Relaxed crystal structures

Bi3TaO7 (C2221), relaxed in HSE06:
{"group": "C222_1", "cell": {"a": 7.872, "b": 10.923, "c": 7.595}, "sites": [["Bi", "4a", 0.0491, 0, 0], ["Bi", "8c", 0.2396, 0.2538, 0.7569], ["Ta", "4a", 0.5053, 0, 0], ["O", "4b", 0, 0.1352, 0.25], ["O", "4b", 0, 0.5525, 0.25], ["O", "4b", 0, 0.8626, 0.25], ["O", "8c", 0.1604, 0.3701, 0.0515], ["O", "8c", 0.2031, 0.3858, 0.4604]]}

Bi12PdTa2WO28 (P1), relaxed in HSE06:
{"group": "P1", "cell": {"a": 7.911, "b": 10.897, "c": 7.604, "alpha": 90.19, "beta": 90.74, "gamma": 89.57}, "sites": [["Bi", "1a", 0.049, 0.01, 0.005], ["Bi", "1a", 0.9567, 0.9875, 0.5202], ["Bi", "1a", 0.5591, 0.5073, 0.0289], ["Bi", "1a", 0.4541, 0.4797, 0.5146], ["Bi", "1a", 0.2302, 0.2586, 0.7762], ["Bi", "1a", 0.7753, 0.7416, 0.2837], ["Bi", "1a", 0.7443, 0.2426, 0.7741], ["Bi", "1a", 0.2577, 0.7412, 0.2589], ["Bi", "1a", 0.7199, 0.769, 0.7958], ["Bi", "1a", 0.2676, 0.243, 0.2573], ["Bi", "1a", 0.2622, 0.7501, 0.7619], ["Bi", "1a", 0.7553, 0.2393, 0.2559], ["Pd", "1a", 0.4981, -0.0107, 0.01], ["W", "1a", 0.4944, -0.004, 0.5062], ["Ta", "1a", 0.0079, 0.4965, 0.0124], ["Ta", "1a", 0.9976, 0.4959, 0.5143], ["O", "1a", 0.014, 0.1565, 0.2161], ["O", "1a", 1.0006, 0.8827, 0.7448], ["O", "1a", 0.5292, 0.6366, 0.2418], ["O", "1a", 0.4871, 0.351, 0.7328], ["O", "1a", 0.0181, 0.5379, 0.2604], ["O", "1a", 0.0104, 0.4387, 0.7636], ["O", "1a", 0.4965, 0.0336, 0.2721], ["O", "1a", 0.5081, 0.9291, 0.7632], ["O", "1a", 0.0334, 0.8539, 0.3256], ["O", "1a", -0.0079, 0.1399, 0.799], ["O", "1a", 0.512, 0.3678, 0.28], ["O", "1a", 0.4974, 0.6511, 0.8119], ["O", "1a", 0.1873, 0.366, 0.0452], ["O", "1a", 0.8323, 0.6179, 0.5403], ["O", "1a", 0.8598, 0.3566, 0.4627], ["O", "1a", 0.1506, 0.6313, 0.964], ["O", "1a", 0.6861, 0.8687, 0.0519], ["O", "1a", 0.3186, 0.0937, 0.5592], ["O", "1a", 0.3854, 0.8454, 0.4698], ["O", "1a", 0.6633, 0.1249, 0.9776], ["O", "1a", 0.2145, 0.3749, 0.4698], ["O", "1a", 0.8012, 0.6036, 0.9781], ["O", "1a", 0.8107, 0.374, 0.057], ["O", "1a", 0.204, 0.6035, 0.5596], ["O", "1a", 0.7152, 0.8842, 0.4784], ["O", "1a", 0.2984, 0.1047, 0.9684], ["O", "1a", 0.3131, 0.8676, 0.0471], ["O", "1a", 0.669, 0.107, 0.5683]]}

Bi12PdTa3O27F (P1), relaxed in HSE06:
{"group": "P1", "cell": {"a": 7.918, "b": 10.918, "c": 7.659, "alpha": 90.17, "beta": 90.08, "gamma": 89.48}, "sites": [["Bi", "1a", 0.049, 0.01, 0.005], ["Bi", "1a", 0.9482, 0.979, 0.5127], ["Bi", "1a", 0.5495, 0.5059, 0.0174], ["Bi", "1a", 0.4526, 0.4785, 0.5098], ["Bi", "1a", 0.2371, 0.2476, 0.7533], ["Bi", "1a", 0.7577, 0.7497, 0.2563], ["Bi", "1a", 0.7503, 0.2386, 0.7616], ["Bi", "1a", 0.2434, 0.743, 0.2525], ["Bi", "1a", 0.7283, 0.7446, 0.7731], ["Bi", "1a", 0.2671, 0.2474, 0.2545], ["Bi", "1a", 0.2498, 0.7432, 0.759], ["Bi", "1a", 0.7553, 0.242, 0.2544], ["Pd", "1a", 0.4949, 0.991, 0.0065], ["Ta", "1a", 0.4918, 0.9915, 0.5346], ["Ta", "1a", 0.0069, 0.4918, 0.0103], ["Ta", "1a", 0.9905, 0.4973, 0.5105], ["O", "1a", 0.0163, 0.1493, 0.2044], ["O", "1a", -0.0124, 0.8542, 0.7169], ["O", "1a", 0.5054, 0.6353, 0.2184], ["O", "1a", 0.4927, 0.3445, 0.7105], ["O", "1a", -0.0007, 0.544, 0.2648], ["O", "1a", 0.0068, 0.4422, 0.7663], ["F", "1a", 0.4979, 0.0445, 0.262], ["O", "1a", 0.4932, 0.9374, 0.7681], ["O", "1a", 0.0051, 0.8561, 0.2883], ["O", "1a", 0.9978, 0.1295, 0.7775], ["O", "1a", 0.5148, 0.3619, 0.285], ["O", "1a", 0.4881, 0.6339, 0.7983], ["O", "1a", 0.1898, 0.3797, 0.0588], ["O", "1a", 0.8148, 0.6085, 0.5637], ["O", "1a", 0.8621, 0.3512, 0.4647], ["O", "1a", 0.1382, 0.6374, 0.9659], ["O", "1a", 0.6829, 0.8698, 0.0471], ["O", "1a", 0.3206, 0.1142, 0.5537], ["O", "1a", 0.3574, 0.8589, 0.4568], ["O", "1a", 0.6612, 0.1233, 0.9677], ["O", "1a", 0.2097, 0.3774, 0.4695], ["O", "1a", 0.7928, 0.6061, 0.9721], ["O", "1a", 0.816, 0.3773, 0.062], ["O", "1a", 0.188, 0.6073, 0.5602], ["O", "1a", 0.7003, 0.8841, 0.4675], ["O", "1a", 0.3008, 0.1071, 0.9639], ["O", "1a", 0.3037, 0.8752, 0.0518], ["O", "1a", 0.6838, 0.1079, 0.5608]]}

Bi12RhTa2ReO28 (P1), relaxed in HSE06:
{"group": "P1", "cell": {"a": 7.917, "b": 10.916, "c": 7.601, "alpha": 90.22, "beta": 90.71, "gamma": 90.21}, "sites": [["Bi", "1a", 0.049, 0.01, 0.005], ["Bi", "1a", 0.9566, 0.981, 0.5059], ["Bi", "1a", 0.5588, 0.4801, 0.0199], ["Bi", "1a", 0.4612, 0.5111, 0.5158], ["Bi", "1a", 0.2324, 0.2607, 0.7875], ["Bi", "1a", 0.7576, 0.7478, 0.2603], ["Bi", "1a", 0.7519, 0.2415, 0.778], ["Bi", "1a", 0.2504, 0.7383, 0.2512], ["Bi", "1a", 0.7544, 0.7469, 0.7625], ["Bi", "1a", 0.2658, 0.2401, 0.2593], ["Bi", "1a", 0.2801, 0.7562, 0.7559], ["Bi", "1a", 0.7442, 0.228, 0.2428], ["Rh", "1a", 0.4981, 0.987, 0.0129], ["Re", "1a", 0.4888, 0.9944, 0.5123], ["Ta", "1a", 0.0179, 0.4988, 0.0033], ["Ta", "1a", 1.0039, 0.4853, 0.5047], ["O", "1a", 0.0048, 0.1449, 0.2127], ["O", "1a", 1.0259, 0.8659, 0.7134], ["O", "1a", 0.5097, 0.641, 0.3035], ["O", "1a", 0.4923, 0.3608, 0.8117], ["O", "1a", 1.019, 0.5362, 0.2509], ["O", "1a", 0.0212, 0.4284, 0.7564], ["O", "1a", 0.4989, 0.0247, 0.2756], ["O", "1a", 0.4957, 0.9405, 0.747], ["O", "1a", 0.021, 0.8608, 0.3001], ["O", "1a", 0.9937, 0.1438, 0.8], ["O", "1a", 0.5038, 0.3533, 0.2248], ["O", "1a", 0.5206, 0.6417, 0.7317], ["O", "1a", 0.1745, 0.3541, 0.0436], ["O", "1a", 0.8585, 0.6177, 0.5622], ["O", "1a", 0.8452, 0.3647, 0.4468], ["O", "1a", 0.1864, 0.6157, 0.9574], ["O", "1a", 0.6799, 0.8591, 0.0488], ["O", "1a", 0.318, 0.0937, 0.5459], ["O", "1a", 0.3668, 0.852, 0.4679], ["O", "1a", 0.6781, 0.1235, 0.9818], ["O", "1a", 0.2062, 0.3723, 0.4611], ["O", "1a", 0.8294, 0.6062, 0.9548], ["O", "1a", 0.8027, 0.3708, 0.0407], ["O", "1a", 0.2208, 0.6023, 0.5486], ["O", "1a", 0.7103, 0.8798, 0.4745], ["O", "1a", 0.2938, 0.1054, 0.977], ["O", "1a", 0.3148, 0.8609, 0.0404], ["O", "1a", 0.6597, 0.1049, 0.5588]]}

Bi12IrTa2ReO28 (P1), relaxed in HSE06:
{"group": "P1", "cell": {"a": 7.925, "b": 10.924, "c": 7.591, "alpha": 90.3, "beta": 90.71, "gamma": 90.18}, "sites": [["Bi", "1a", 0.049, 0.01, 0.005], ["Bi", "1a", 0.9597, 0.9805, 0.5071], ["Bi", "1a", 0.5631, 0.479, 0.0208], ["Bi", "1a", 0.4651, 0.5104, 0.5148], ["Bi", "1a", 0.237, 0.2597, 0.787], ["Bi", "1a", 0.7637, 0.7466, 0.2612], ["Bi", "1a", 0.755, 0.24, 0.7777], ["Bi", "1a", 0.2544, 0.7374, 0.2519], ["Bi", "1a", 0.7578, 0.7462, 0.7635], ["Bi", "1a", 0.2699, 0.2396, 0.2595], ["Bi", "1a", 0.2838, 0.7561, 0.7557], ["Bi", "1a", 0.7504, 0.2294, 0.2456], ["Ir", "1a", 0.5021, 0.987, 0.014], ["Re", "1a", 0.4932, 0.9936, 0.5111], ["Ta", "1a", 0.0225, 0.4983, 0.0033], ["Ta", "1a", 0.0089, 0.4853, 0.5051], ["O", "1a", 0.0094, 0.1461, 0.2145], ["O", "1a", 0.0288, 0.867, 0.7163], ["O", "1a", 0.5132, 0.6388, 0.3029], ["O", "1a", 0.497, 0.3566, 0.815], ["O", "1a", 0.0231, 0.536, 0.2515], ["O", "1a", 0.0256, 0.4284, 0.7563], ["O", "1a", 0.5019, 0.0211, 0.2733], ["O", "1a", 0.4984, 0.9423, 0.7493], ["O", "1a", 0.0235, 0.8585, 0.3013], ["O", "1a", 0.9982, 0.1431, 0.8001], ["O", "1a", 0.5085, 0.3545, 0.2279], ["O", "1a", 0.5239, 0.6416, 0.7319], ["O", "1a", 0.1789, 0.3538, 0.0436], ["O", "1a", 0.863, 0.6174, 0.5621], ["O", "1a", 0.8501, 0.3642, 0.4471], ["O", "1a", 0.1907, 0.6151, 0.9584], ["O", "1a", 0.6861, 0.8584, 0.0487], ["O", "1a", 0.3236, 0.0947, 0.5439], ["O", "1a", 0.3707, 0.8504, 0.47], ["O", "1a", 0.6869, 0.1202, 0.9826], ["O", "1a", 0.2105, 0.3717, 0.4614], ["O", "1a", 0.8339, 0.606, 0.9556], ["O", "1a", 0.8071, 0.3706, 0.0415], ["O", "1a", 0.2246, 0.6017, 0.5474], ["O", "1a", 0.7144, 0.8786, 0.4754], ["O", "1a", 0.2974, 0.1043, 0.978], ["O", "1a", 0.3176, 0.8601, 0.039], ["O", "1a", 0.6659, 0.1042, 0.5573]]}

Bi12Ta3ReO28 (P1), relaxed in HSE06:
{"group": "P1", "cell": {"a": 7.928, "b": 10.886, "c": 7.664, "alpha": 90.21, "beta": 90.24, "gamma": 90.17}, "sites": [["Bi", "1a", 0.049, 0.01, 0.005], ["Bi", "1a", 0.9553, 0.9799, 0.5038], ["Bi", "1a", 0.5538, 0.4783, 0.0154], ["Bi", "1a", 0.4564, 0.5114, 0.5137], ["Bi", "1a", 0.2348, 0.2577, 0.7825], ["Bi", "1a", 0.7658, 0.7378, 0.2719], ["Bi", "1a", 0.7549, 0.2431, 0.7616], ["Bi", "1a", 0.2498, 0.744, 0.2581], ["Bi", "1a", 0.7521, 0.7446, 0.756], ["Bi", "1a", 0.2617, 0.2416, 0.2604], ["Bi", "1a", 0.273, 0.7563, 0.7454], ["Bi", "1a", 0.738, 0.2328, 0.244], ["Ta", "1a", 0.5082, 0.9888, 0.0157], ["Re", "1a", 0.497, 0.9998, 0.514], ["Ta", "1a", 0.0133, 0.5013, 0.0038], ["Ta", "1a", 0.9987, 0.4871, 0.5037], ["O", "1a", -0.0049, 0.134, 0.2119], ["O", "1a", 1.0173, 0.8548, 0.7061], ["O", "1a", 0.512, 0.6374, 0.3081], ["O", "1a", 0.4904, 0.3536, 0.8121], ["O", "1a", 1.0081, 0.5435, 0.2516], ["O", "1a", 0.0078, 0.4408, 0.752], ["O", "1a", 0.5022, 0.0504, 0.2611], ["O", "1a", 0.5001, 0.9461, 0.7662], ["O", "1a", 0.0148, 0.8534, 0.2959], ["O", "1a", 0.9897, 0.1392, 0.7983], ["O", "1a", 0.4958, 0.352, 0.2243], ["O", "1a", 0.516, 0.6384, 0.7248], ["O", "1a", 0.164, 0.358, 0.0418], ["O", "1a", 0.8479, 0.6263, 0.5493], ["O", "1a", 0.837, 0.3673, 0.4515], ["O", "1a", 0.179, 0.6195, 0.9565], ["O", "1a", 0.6701, 0.8668, 0.0659], ["O", "1a", 0.3376, 0.1165, 0.5532], ["O", "1a", 0.3574, 0.8602, 0.4715], ["O", "1a", 0.6611, 0.1284, 0.9693], ["O", "1a", 0.196, 0.3794, 0.4572], ["O", "1a", 0.821, 0.6107, 0.9547], ["O", "1a", 0.7962, 0.3783, 0.0434], ["O", "1a", 0.215, 0.6103, 0.5476], ["O", "1a", 0.7112, 0.8799, 0.4701], ["O", "1a", 0.2917, 0.1096, 0.9726], ["O", "1a", 0.3126, 0.8773, 0.0583], ["O", "1a", 0.689, 0.1073, 0.5557]]}

Bi12AuTa3O28 (P1), relaxed in HSE06:
{"group": "P1", "cell": {"a": 7.923, "b": 10.902, "c": 7.637, "alpha": 89.8, "beta": 90.1, "gamma": 89.85}, "sites": [["Bi", "1a", 0.049, 0.01, 0.005], ["Bi", "1a", 0.9625, 0.9793, 0.5073], ["Bi", "1a", 0.5596, 0.4781, 0.0148], ["Bi", "1a", 0.462, 0.5121, 0.5171], ["Bi", "1a", 0.2441, 0.257, 0.7702], ["Bi", "1a", 0.768, 0.7428, 0.2722], ["Bi", "1a", 0.7631, 0.2435, 0.7602], ["Bi", "1a", 0.2556, 0.7426, 0.2672], ["Bi", "1a", 0.7528, 0.7467, 0.7625], ["Bi", "1a", 0.2648, 0.2449, 0.2604], ["Bi", "1a", 0.2748, 0.7546, 0.7523], ["Bi", "1a", 0.7439, 0.2313, 0.2435], ["Au", "1a", 0.5055, 0.9936, 0.0147], ["Ta", "1a", 0.5005, 1.0005, 0.5173], ["Ta", "1a", 0.0168, 0.5003, 0.0052], ["Ta", "1a", 0.9994, 0.4888, 0.5047], ["O", "1a", 0.0028, 0.1367, 0.2098], ["O", "1a", 1.0148, 0.8566, 0.7158], ["O", "1a", 0.5164, 0.6416, 0.3127], ["O", "1a", 0.5049, 0.3543, 0.8069], ["O", "1a", 1.0116, 0.5445, 0.254], ["O", "1a", 0.0113, 0.4416, 0.7548], ["O", "1a", 0.5054, 0.0479, 0.264], ["O", "1a", 0.5047, 0.9372, 0.7657], ["O", "1a", 0.0176, 0.8518, 0.3008], ["O", "1a", 1.0063, 0.1393, 0.7942], ["O", "1a", 0.5013, 0.3512, 0.2251], ["O", "1a", 0.5158, 0.6375, 0.7295], ["O", "1a", 0.1699, 0.3615, 0.0494], ["O", "1a", 0.8497, 0.6275, 0.5491], ["O", "1a", 0.8391, 0.3682, 0.4575], ["O", "1a", 0.1786, 0.6205, 0.9545], ["O", "1a", 0.6862, 0.8719, 0.0606], ["O", "1a", 0.3403, 0.1225, 0.5648], ["O", "1a", 0.3506, 0.8624, 0.4707], ["O", "1a", 0.6844, 0.122, 0.9746], ["O", "1a", 0.1991, 0.3772, 0.4648], ["O", "1a", 0.82, 0.6086, 0.9581], ["O", "1a", 0.8021, 0.3779, 0.0484], ["O", "1a", 0.2184, 0.6107, 0.5444], ["O", "1a", 0.7153, 0.881, 0.4738], ["O", "1a", 0.3036, 0.1083, 0.9714], ["O", "1a", 0.3245, 0.8724, 0.0557], ["O", "1a", 0.6953, 0.1105, 0.5606]]}

Bi12RhTa2IO28 (P1), relaxed in HSE06:
{"group": "P1", "cell": {"a": 7.897, "b": 10.92, "c": 7.63, "alpha": 90.25, "beta": 90.3, "gamma": 89.68}, "sites": [["Bi", "1a", 0.049, 0.01, 0.005], ["Bi", "1a", 1.0039, 0.9942, 0.5098], ["Bi", "1a", 0.5562, 0.4822, 0.0174], ["Bi", "1a", 0.4675, 0.5104, 0.5114], ["Bi", "1a", 0.2325, 0.2585, 0.7846], ["Bi", "1a", 0.7563, 0.7495, 0.2565], ["Bi", "1a", 0.7441, 0.2418, 0.7802], ["Bi", "1a", 0.2463, 0.7358, 0.245], ["Bi", "1a", 0.7578, 0.7467, 0.7618], ["Bi", "1a", 0.2674, 0.2393, 0.2568], ["Bi", "1a", 0.2793, 0.7525, 0.7545], ["Bi", "1a", 0.7417, 0.2294, 0.2435], ["Rh", "1a", 0.4943, 0.9861, 0.0101], ["I", "1a", 0.4889, 0.9851, 0.5068], ["Ta", "1a", 0.0171, 0.4968, 0.0024], ["Ta", "1a", 1.0056, 0.4838, 0.5035], ["O", "1a", 0.0072, 0.1442, 0.2139], ["O", "1a", 1.0367, 0.87, 0.7132], ["O", "1a", 0.5193, 0.6396, 0.2979], ["O", "1a", 0.4946, 0.3598, 0.8121], ["O", "1a", 1.0187, 0.5337, 0.2492], ["O", "1a", 0.02, 0.4298, 0.7553], ["O", "1a", 0.4888, 0.039, 0.2718], ["O", "1a", 0.4953, 0.9286, 0.7437], ["O", "1a", 0.0298, 0.8637, 0.3068], ["O", "1a", 0.9958, 0.1437, 0.8003], ["O", "1a", 0.5039, 0.3567, 0.2227], ["O", "1a", 0.5296, 0.6401, 0.7257], ["O", "1a", 0.1731, 0.3525, 0.0387], ["O", "1a", 0.8661, 0.6214, 0.562], ["O", "1a", 0.8407, 0.3689, 0.4479], ["O", "1a", 0.1874, 0.6118, 0.958], ["O", "1a", 0.677, 0.8566, 0.0461], ["O", "1a", 0.281, 0.068, 0.5403], ["O", "1a", 0.3645, 0.8441, 0.462], ["O", "1a", 0.675, 0.1236, 0.9838], ["O", "1a", 0.2048, 0.3695, 0.464], ["O", "1a", 0.829, 0.6118, 0.962], ["O", "1a", 0.8005, 0.3717, 0.0356], ["O", "1a", 0.2261, 0.601, 0.541], ["O", "1a", 0.692, 0.893, 0.467], ["O", "1a", 0.2929, 0.1047, 0.9757], ["O", "1a", 0.3111, 0.8607, 0.0381], ["O", "1a", 0.6117, 0.123, 0.5629]]}

Bi12RhTa2TcO28 (P1), relaxed in HSE06:
{"group": "P1", "cell": {"a": 7.902, "b": 10.907, "c": 7.59, "alpha": 90.12, "beta": 91.03, "gamma": 90.45}, "sites": [["Bi", "1a", 0.049, 0.01, 0.005], ["Bi", "1a", 0.9597, 0.9832, 0.5049], ["Bi", "1a", 0.5632, 0.4817, 0.0224], ["Bi", "1a", 0.4667, 0.5119, 0.5185], ["Bi", "1a", 0.2347, 0.2619, 0.788], ["Bi", "1a", 0.7629, 0.7486, 0.2618], ["Bi", "1a", 0.7533, 0.2431, 0.7823], ["Bi", "1a", 0.2544, 0.7365, 0.2534], ["Bi", "1a", 0.7611, 0.7481, 0.7614], ["Bi", "1a", 0.2686, 0.2379, 0.2606], ["Bi", "1a", 0.2905, 0.7646, 0.7571], ["Bi", "1a", 0.7463, 0.2284, 0.2468], ["Rh", "1a", 0.4998, 0.9872, 0.015], ["Tc", "1a", 0.488, 0.9961, 0.5108], ["Ta", "1a", 0.0252, 0.4993, 0.0034], ["Ta", "1a", 0.0098, 0.4854, 0.5048], ["O", "1a", 0.0077, 0.1474, 0.2136], ["O", "1a", 0.0375, 0.8737, 0.7168], ["O", "1a", 0.5147, 0.6416, 0.3036], ["O", "1a", 0.4931, 0.365, 0.8119], ["O", "1a", 0.0232, 0.535, 0.2515], ["O", "1a", 0.0277, 0.4266, 0.757], ["O", "1a", 0.5004, 0.0252, 0.2756], ["O", "1a", 0.4926, 0.9364, 0.752], ["O", "1a", 0.0287, 0.8627, 0.3013], ["O", "1a", 0.9936, 0.1464, 0.8035], ["O", "1a", 0.5085, 0.3526, 0.2263], ["O", "1a", 0.5281, 0.6445, 0.7312], ["O", "1a", 0.1799, 0.3529, 0.0451], ["O", "1a", 0.8659, 0.6179, 0.5631], ["O", "1a", 0.8472, 0.3652, 0.4465], ["O", "1a", 0.1953, 0.6142, 0.9624], ["O", "1a", 0.6839, 0.8608, 0.0503], ["O", "1a", 0.3186, 0.0929, 0.5434], ["O", "1a", 0.3736, 0.8504, 0.4702], ["O", "1a", 0.6782, 0.1243, 0.9849], ["O", "1a", 0.2088, 0.3681, 0.4629], ["O", "1a", 0.8354, 0.6039, 0.9524], ["O", "1a", 0.805, 0.3678, 0.0404], ["O", "1a", 0.2264, 0.6002, 0.5443], ["O", "1a", 0.7194, 0.8767, 0.4764], ["O", "1a", 0.2954, 0.1039, 0.9791], ["O", "1a", 0.3189, 0.8588, 0.0383], ["O", "1a", 0.6604, 0.1007, 0.5632]]}

Bi11CuTa3ReO28 (P1), relaxed in HSE06:
{"group": "P1", "cell": {"a": 8.029, "b": 10.847, "c": 7.66, "alpha": 90.25, "beta": 91.1, "gamma": 90.06}, "sites": [["Bi", "1a", 0.049, 0.01, 0.005], ["Cu", "1a", 1.0234, 0.8858, 0.5173], ["Bi", "1a", 0.5605, 0.4753, 0.0204], ["Bi", "1a", 0.4623, 0.5088, 0.5111], ["Bi", "1a", 0.234, 0.2613, 0.7877], ["Bi", "1a", 0.7732, 0.7544, 0.264], ["Bi", "1a", 0.7562, 0.2357, 0.7618], ["Bi", "1a", 0.2495, 0.7341, 0.2529], ["Bi", "1a", 0.7606, 0.7459, 0.7439], ["Bi", "1a", 0.2662, 0.2421, 0.2593], ["Bi", "1a", 0.2746, 0.7494, 0.7607], ["Bi", "1a", 0.7646, 0.2333, 0.2495], ["Ta", "1a", 0.5078, 0.9837, -0.0112], ["Re", "1a", 0.5028, 0.9928, 0.492], ["Ta", "1a", 0.0166, 0.5, 0.0041], ["Ta", "1a", 1.0103, 0.4864, 0.5052], ["O", "1a", 0.0111, 0.1568, 0.204], ["O", "1a", 1.042, 0.8543, 0.755], ["O", "1a", 0.4838, 0.6303, 0.295], ["O", "1a", 0.4864, 0.3528, 0.8184], ["O", "1a", 1.0198, 0.5368, 0.252], ["O", "1a", 0.0221, 0.4343, 0.7546], ["O", "1a", 0.5075, 0.036, 0.2681], ["O", "1a", 0.5047, 0.9353, 0.7548], ["O", "1a", -0.0045, 0.8621, 0.2774], ["O", "1a", 0.9881, 0.1472, 0.8129], ["O", "1a", 0.5077, 0.3516, 0.2246], ["O", "1a", 0.5374, 0.6337, 0.718], ["O", "1a", 0.1796, 0.3559, 0.0415], ["O", "1a", 0.8667, 0.6244, 0.5505], ["O", "1a", 0.8485, 0.3644, 0.4505], ["O", "1a", 0.1916, 0.6161, 0.9674], ["O", "1a", 0.6805, 0.8735, 0.0583], ["O", "1a", 0.3513, 0.1007, 0.5541], ["O", "1a", 0.3511, 0.8669, 0.4645], ["O", "1a", 0.6569, 0.1237, 0.9653], ["O", "1a", 0.2023, 0.3723, 0.4582], ["O", "1a", 0.8406, 0.6112, 0.9484], ["O", "1a", 0.8082, 0.3735, 0.0441], ["O", "1a", 0.22, 0.6014, 0.5551], ["O", "1a", 0.6721, 0.8646, 0.4694], ["O", "1a", 0.2996, 0.0991, 0.9695], ["O", "1a", 0.3315, 0.864, 0.0559], ["O", "1a", 0.6756, 0.0936, 0.5631]]}

AgBi11Ta4O28 (P1), relaxed in r2SCAN:
{"group": "P1", "cell": {"a": 7.971, "b": 10.78, "c": 7.608, "alpha": 90.34, "beta": 89.86, "gamma": 90.37}, "sites": [["Ag", "1a", -0.0001, 0.994, 0.019], ["Bi", "1a", 0.9551, 0.9929, 0.4688], ["Bi", "1a", 0.5533, 0.4885, 0.0024], ["Bi", "1a", 0.4549, 0.5124, 0.5235], ["Bi", "1a", 0.2484, 0.2437, 0.7838], ["Bi", "1a", 0.7674, 0.7351, 0.2563], ["Bi", "1a", 0.7807, 0.2426, 0.7665], ["Bi", "1a", 0.2531, 0.7437, 0.2595], ["Bi", "1a", 0.7594, 0.7578, 0.771], ["Bi", "1a", 0.2654, 0.2396, 0.2604], ["Bi", "1a", 0.2671, 0.7643, 0.7791], ["Bi", "1a", 0.7336, 0.2439, 0.252], ["Ta", "1a", 0.5151, 0.9946, 0.0134], ["Ta", "1a", 0.5083, -0.0024, 0.5131], ["Ta", "1a", 0.0152, 0.4978, 0.0075], ["Ta", "1a", 1.0071, 0.4936, 0.5094], ["O", "1a", -0.0263, 0.1133, 0.2371], ["O", "1a", 0.0128, 0.8634, 0.8227], ["O", "1a", 0.5033, 0.6489, 0.3065], ["O", "1a", 0.5027, 0.3574, 0.7999], ["O", "1a", 0.0109, 0.546, 0.2548], ["O", "1a", 0.0076, 0.4399, 0.7578], ["O", "1a", 0.5165, 0.0467, 0.2589], ["O", "1a", 0.5156, 0.9409, 0.7565], ["O", "1a", 0.0027, 0.8687, 0.2281], ["O", "1a", 0.005, 0.1276, 0.8225], ["O", "1a", 0.4893, 0.3503, 0.2245], ["O", "1a", 0.5138, 0.6363, 0.7507], ["O", "1a", 0.1591, 0.356, 0.0542], ["O", "1a", 0.8755, 0.6388, 0.5598], ["O", "1a", 0.8364, 0.3738, 0.4553], ["O", "1a", 0.1882, 0.6177, 0.9618], ["O", "1a", 0.6806, 0.8608, 0.0532], ["O", "1a", 0.3724, 0.135, 0.5636], ["O", "1a", 0.3384, 0.8784, 0.4567], ["O", "1a", 0.6818, 0.122, 0.9645], ["O", "1a", 0.2009, 0.3772, 0.4605], ["O", "1a", 0.8218, 0.615, 0.9626], ["O", "1a", 0.7994, 0.3825, 0.0438], ["O", "1a", 0.2186, 0.6071, 0.5533], ["O", "1a", 0.7193, 0.883, 0.4543], ["O", "1a", 0.3337, 0.1149, 0.9726], ["O", "1a", 0.3404, 0.8575, 0.0434], ["O", "1a", 0.7258, 0.1087, 0.5451]]}

AgBi11Ta4O28 (P1), relaxed in HSE06:
{"group": "P1", "cell": {"a": 8.001, "b": 10.794, "c": 7.604, "alpha": 90.29, "beta": 89.81, "gamma": 90.48}, "sites": [["Ag", "1a", 0.9979, 0.9948, 0.0213], ["Bi", "1a", 0.9505, 0.9925, 0.4634], ["Bi", "1a", 0.5559, 0.4844, 0.0032], ["Bi", "1a", 0.4528, 0.5186, 0.5259], ["Bi", "1a", 0.2533, 0.2433, 0.7843], ["Bi", "1a", 0.7646, 0.7374, 0.2528], ["Bi", "1a", 0.7852, 0.2384, 0.7687], ["Bi", "1a", 0.2546, 0.7452, 0.2644], ["Bi", "1a", 0.757, 0.7532, 0.7688], ["Bi", "1a", 0.2657, 0.245, 0.2605], ["Bi", "1a", 0.2619, 0.7697, 0.7886], ["Bi", "1a", 0.7347, 0.2459, 0.2549], ["Ta", "1a", 0.5156, 0.9954, 0.0136], ["Ta", "1a", 0.508, 0.998, 0.5134], ["Ta", "1a", 0.0157, 0.4992, 0.0075], ["Ta", "1a", 0.0078, 0.4935, 0.5098], ["O", "1a", 0.9703, 0.1129, 0.2355], ["O", "1a", 0.0167, 0.8658, 0.8304], ["O", "1a", 0.4993, 0.6524, 0.3097], ["O", "1a", 0.4998, 0.357, 0.8041], ["O", "1a", 0.0106, 0.5451, 0.2544], ["O", "1a", 0.0086, 0.4405, 0.7579], ["O", "1a", 0.518, 0.0455, 0.2583], ["O", "1a", 0.5148, 0.9409, 0.7559], ["O", "1a", -0.0033, 0.8704, 0.2252], ["O", "1a", 0.0049, 0.1271, 0.8291], ["O", "1a", 0.4903, 0.3512, 0.2236], ["O", "1a", 0.5188, 0.6381, 0.7485], ["O", "1a", 0.161, 0.358, 0.0533], ["O", "1a", 0.8733, 0.6362, 0.5595], ["O", "1a", 0.8402, 0.3719, 0.4548], ["O", "1a", 0.1865, 0.6194, 0.963], ["O", "1a", 0.676, 0.8586, 0.0512], ["O", "1a", 0.3765, 0.136, 0.5634], ["O", "1a", 0.337, 0.8811, 0.4567], ["O", "1a", 0.6818, 0.1205, 0.9639], ["O", "1a", 0.1999, 0.377, 0.4598], ["O", "1a", 0.8239, 0.615, 0.961], ["O", "1a", 0.7995, 0.3822, 0.0447], ["O", "1a", 0.2173, 0.6076, 0.5519], ["O", "1a", 0.7182, 0.8829, 0.4515], ["O", "1a", 0.3365, 0.1143, 0.9706], ["O", "1a", 0.3397, 0.8575, 0.0445], ["O", "1a", 0.7276, 0.1078, 0.5454]]}
